Relaxed structures: P63/mmc Pt2B(10-10) on Fm-3m Al(100)

4 cells of Pt2B(10-10) on 15 of Al(100), with [2-42-3] along [03-5]; the film is strained by +0.8% and −2.5% in the plane and +1.5% along its normal. The learned potential PET-MAD placed the film on the substrate, for up to three pairs of terminations. DFT then relaxed up to 6 Å on each side of the interface, with the rest of the substrate held and the rest of the film rigid, and the same atoms of each slab alone.

The interface (90 Al, 40 B and 80 Pt atoms), relaxed in r2SCAN+rVV10:
210
Lattice="2.8127 11.2508 0 -11.2508 -2.8127 0 0 0 35.84" pbc="T T F"
Al -9.847 -1.41 6.506
Al -7.034 -1.41 6.506
Al -9.847 1.403 6.506
Al -7.034 1.403 6.506
Al -4.221 1.403 6.506
Al -1.409 1.403 6.506
Al -7.034 4.216 6.506
Al -4.221 4.216 6.506
Al -1.409 4.216 6.506
Al -7.034 7.028 6.506
Al -4.221 7.028 6.506
Al -1.409 7.028 6.506
Al 1.404 7.028 6.506
Al -1.409 9.841 6.506
Al 1.404 9.841 6.506
Al -8.441 -0.002 8.535
Al -5.628 -0.002 8.535
Al -2.815 -0.002 8.535
Al -0.002 -0.002 8.535
Al -8.441 2.811 8.535
Al -5.628 2.811 8.535
Al -2.815 2.811 8.535
Al -0.002 2.811 8.535
Al -8.441 5.624 8.535
Al -5.628 5.624 8.535
Al -2.815 5.624 8.535
Al -0.002 5.624 8.535
Al -5.628 8.436 8.535
Al -2.815 8.436 8.535
Al -0.002 8.436 8.535
Al -9.845 -1.407 10.549
Al -7.032 -1.407 10.549
Al -9.845 1.406 10.549
Al -7.032 1.406 10.549
Al -4.219 1.406 10.549
Al -1.407 1.406 10.549
Al -7.032 4.219 10.549
Al -4.219 4.219 10.549
Al -1.407 4.219 10.549
Al -7.032 7.032 10.549
Al -4.219 7.032 10.549
Al -1.407 7.032 10.549
Al 1.406 7.031 10.549
Al -1.407 9.844 10.549
Al 1.406 9.844 10.549
Al -8.49 -0.01 12.511
Al -5.661 -0.025 12.505
Al -2.833 0.017 12.525
Al -0.003 0.041 12.52
Al -8.459 2.809 12.534
Al -5.648 2.805 12.525
Al -2.823 2.82 12.534
Al -8.416 5.625 12.526
Al -5.605 5.609 12.542
Al -5.608 8.442 12.471
Al -2.83 8.415 12.521
Al -0.014 8.439 12.498
Al -0.008 2.834 12.572
Al -2.803 5.614 12.552
Al -0.016 5.608 12.561
Al -7.122 1.272 14.441
Al -6.951 7.136 14.401
Al -7.12 -1.512 14.549
Al -4.318 1.391 14.497
Al 1.406 7.035 14.464
Al -1.442 9.802 14.488
Al 1.411 9.884 14.45
Al -9.853 -1.329 14.597
Al -1.478 1.505 14.562
Al -7.011 4.113 14.617
Al -4.23 4.228 14.554
Al -1.43 4.251 14.62
Al -4.169 6.992 14.594
Al -1.395 7.018 14.56
Al -9.878 1.458 14.668
Al -8.033 5.852 16.341
Al -5.75 -0.137 16.437
Al -2.956 0.004 16.415
Al -0.149 0.072 16.405
Al 0.279 8.461 16.421
Al -2.629 8.411 16.62
Al -8.549 0.153 16.737
Al -6.542 2.342 16.727
Al -3.571 2.662 16.688
Al -0.186 2.806 16.695
Al -5.627 8.123 16.654
Al -8.888 3.431 16.839
Al -0.185 5.636 16.803
Al -5.473 4.764 16.948
Al -2.807 5.242 16.855
Pt -7.176 -1.485 18.183
B -8.123 2.026 18.323
B -5.232 2.901 18.347
B -2.438 3.515 18.316
Pt -3.814 7.058 18.335
Pt -10.037 -2.115 18.353
Pt -4.382 -0.788 18.426
B 0.334 4.135 18.351
Pt -6.595 6.415 18.382
Pt -0.938 7.728 18.406
Pt 1.901 8.417 18.392
Pt -1.604 -0.079 18.49
Pt -6.32 1.158 19.042
Pt -3.545 1.863 19.122
Pt -9.185 0.413 19.211
Pt -0.781 2.539 19.209
Pt -7.039 3.771 19.183
Pt -1.412 5.186 19.171
Pt 1.377 5.843 19.152
B -5.5 8.122 19.242
B -2.683 8.732 19.24
Pt -4.189 4.519 19.267
B -8.307 7.396 19.255
B 0.168 9.429 19.252
Pt -8.553 -1.837 20.893
Pt -5.782 -1.158 20.897
Pt -0.114 0.272 20.947
B -6.748 2.444 20.898
Pt -7.94 6.033 20.924
Pt -5.129 6.743 20.912
Pt -2.314 7.422 20.92
Pt 0.504 8.125 20.935
Pt -2.964 -0.453 20.954
B -9.556 1.741 20.972
B -3.952 3.145 20.954
B -1.139 3.852 20.972
Pt -7.811 0.78 21.78
Pt -5.039 1.468 21.756
Pt -2.239 2.164 21.79
Pt 0.597 2.877 21.801
Pt -8.475 3.428 21.772
Pt -5.684 4.129 21.805
Pt -2.854 4.834 21.809
Pt -0.035 5.535 21.773
B -6.83 7.714 21.784
B -4.034 8.408 21.785
B -1.238 9.102 21.782
B 1.597 9.82 21.784
Pt -9.96 -2.206 23.462
Pt -7.147 -1.503 23.462
Pt -4.335 -0.8 23.462
Pt -1.522 -0.097 23.462
B -8.204 2.084 23.485
B -5.391 2.788 23.485
B -2.578 3.491 23.485
B 0.235 4.194 23.485
Pt -6.445 6.376 23.467
Pt -3.632 7.079 23.467
Pt -0.82 7.782 23.467
Pt 1.993 8.486 23.467
B -8.201 7.359 24.341
B -5.389 8.063 24.341
B -2.576 8.766 24.341
B 0.237 9.469 24.341
Pt -9.261 0.398 24.361
Pt -6.448 1.101 24.361
Pt -3.635 1.804 24.361
Pt -0.823 2.507 24.361
Pt -7.15 3.77 24.362
Pt -4.337 4.473 24.362
Pt -1.525 5.177 24.362
Pt 1.288 5.88 24.362
Pt -8.547 -1.87 26.039
Pt -5.734 -1.167 26.039
Pt -2.921 -0.463 26.039
Pt -0.109 0.24 26.039
Pt -7.863 6.044 26.045
Pt -5.05 6.747 26.045
Pt -2.238 7.45 26.045
Pt 0.575 8.153 26.045
B -9.605 1.731 26.066
B -6.793 2.434 26.066
B -3.98 3.138 26.066
B -1.167 3.841 26.066
Pt -7.858 0.749 26.879
Pt -5.045 1.452 26.879
Pt -2.232 2.155 26.879
Pt 0.58 2.858 26.879
Pt -8.548 3.426 26.872
Pt -5.735 4.129 26.872
Pt -2.922 4.832 26.872
Pt -0.11 5.535 26.872
B -6.798 7.71 26.943
B -3.985 8.413 26.943
B -1.173 9.116 26.943
B 1.64 9.819 26.943
Pt -9.956 -2.202 28.724
Pt -7.143 -1.499 28.724
Pt -4.33 -0.796 28.724
Pt -1.517 -0.092 28.724
Pt -6.451 6.374 28.731
Pt -3.639 7.077 28.731
Pt -0.826 7.78 28.731
Pt 1.987 8.483 28.731
B -8.195 2.082 28.826
B -5.382 2.785 28.826
B -2.57 3.488 28.826
B 0.243 4.192 28.826
B -8.202 7.359 29.174
B -5.389 8.062 29.174
B -2.577 8.765 29.174
B 0.236 9.469 29.174
Pt -9.247 0.368 29.335
Pt -6.434 1.071 29.335
Pt -3.621 1.774 29.335
Pt -0.809 2.477 29.335
Pt -7.147 3.802 29.325
Pt -4.334 4.505 29.325
Pt -1.521 5.208 29.325
Pt 1.291 5.912 29.325

The strained slab of P63/mmc Pt2B(10-10) alone (40 B and 80 Pt atoms), relaxed in r2SCAN+rVV10:
120
Lattice="2.8127 11.2508 0 -11.2508 -2.8127 0 0 0 25.6" pbc="T T F"
B -5.42 8.06 7.192
B 0.204 9.467 7.222
Pt -9.957 -2.191 7.683
Pt -7.162 -1.496 7.701
Pt -4.335 -0.784 7.698
Pt -1.534 -0.088 7.708
B -8.243 2.087 7.721
B -5.419 2.781 7.722
B -2.619 3.497 7.724
B 0.207 4.184 7.724
Pt -6.49 6.366 7.703
Pt -3.696 7.061 7.684
Pt -0.868 7.771 7.709
Pt 1.931 8.466 7.7
Pt -9.308 0.404 8.22
Pt -6.505 1.112 8.226
Pt -3.686 1.814 8.228
Pt -0.884 2.518 8.229
Pt -7.158 3.757 8.229
Pt -4.355 4.464 8.218
Pt -1.529 5.164 8.231
Pt 1.274 5.867 8.226
B -8.229 7.359 8.321
B -2.612 8.761 8.322
B -9.644 1.732 10.031
B -6.832 2.435 10.015
B -4.02 3.138 10.032
B -1.206 3.841 10.019
Pt -8.579 -1.801 10.121
Pt -5.753 -1.129 10.12
Pt -2.951 -0.396 10.125
Pt -0.122 0.279 10.118
Pt -7.902 6.001 10.123
Pt -5.075 6.672 10.125
Pt -2.282 7.406 10.12
Pt 0.546 8.079 10.128
Pt -7.895 0.785 10.913
Pt -5.092 1.478 10.91
Pt -2.271 2.189 10.916
Pt 0.535 2.887 10.908
Pt -8.573 3.393 10.911
Pt -5.769 4.085 10.914
Pt -2.948 4.797 10.908
Pt -0.142 5.494 10.916
B -6.782 7.717 10.878
B -4.061 8.405 10.878
B -1.16 9.123 10.879
B 1.568 9.812 10.879
Pt -9.993 -2.206 12.585
Pt -7.18 -1.503 12.585
Pt -4.368 -0.8 12.585
Pt -1.555 -0.097 12.585
B -8.237 2.085 12.608
B -5.424 2.788 12.608
B -2.611 3.491 12.608
B 0.201 4.194 12.608
Pt -6.478 6.376 12.59
Pt -3.665 7.08 12.59
Pt -0.853 7.783 12.59
Pt 1.96 8.486 12.59
Pt -9.294 0.398 13.484
Pt -6.481 1.101 13.484
Pt -3.669 1.805 13.484
Pt -0.856 2.508 13.484
Pt -7.183 3.771 13.485
Pt -4.37 4.474 13.485
Pt -1.558 5.177 13.485
Pt 1.255 5.88 13.485
B -8.234 7.36 13.464
B -5.422 8.063 13.464
B -2.609 8.766 13.464
B 0.204 9.469 13.464
Pt -8.58 -1.87 15.162
Pt -5.767 -1.166 15.162
Pt -2.954 -0.463 15.162
Pt -0.142 0.24 15.162
B -9.639 1.732 15.189
B -6.826 2.435 15.189
B -4.013 3.138 15.189
B -1.2 3.841 15.189
Pt -7.896 6.044 15.168
Pt -5.083 6.747 15.168
Pt -2.271 7.45 15.168
Pt 0.542 8.153 15.168
Pt -7.891 0.749 16.002
Pt -5.078 1.452 16.002
Pt -2.265 2.155 16.002
Pt 0.547 2.858 16.002
Pt -8.581 3.426 15.995
Pt -5.768 4.129 15.995
Pt -2.955 4.832 15.995
Pt -0.143 5.536 15.995
B -6.831 7.71 16.066
B -4.019 8.413 16.066
B -1.206 9.116 16.066
B 1.607 9.819 16.066
Pt -9.989 -2.202 17.847
Pt -7.176 -1.499 17.847
Pt -4.363 -0.795 17.847
Pt -1.551 -0.092 17.847
B -8.228 2.082 17.949
B -5.415 2.786 17.949
B -2.603 3.489 17.949
B 0.21 4.192 17.949
Pt -6.484 6.374 17.854
Pt -3.672 7.077 17.854
Pt -0.859 7.78 17.854
Pt 1.954 8.484 17.854
B -8.235 7.36 18.297
B -5.422 8.063 18.297
B -2.61 8.766 18.297
B 0.203 9.469 18.297
Pt -7.18 3.802 18.448
Pt -4.367 4.506 18.448
Pt -1.554 5.209 18.448
Pt 1.258 5.912 18.448
Pt -9.28 0.368 18.458
Pt -6.467 1.071 18.458
Pt -3.655 1.774 18.458
Pt -0.842 2.477 18.458
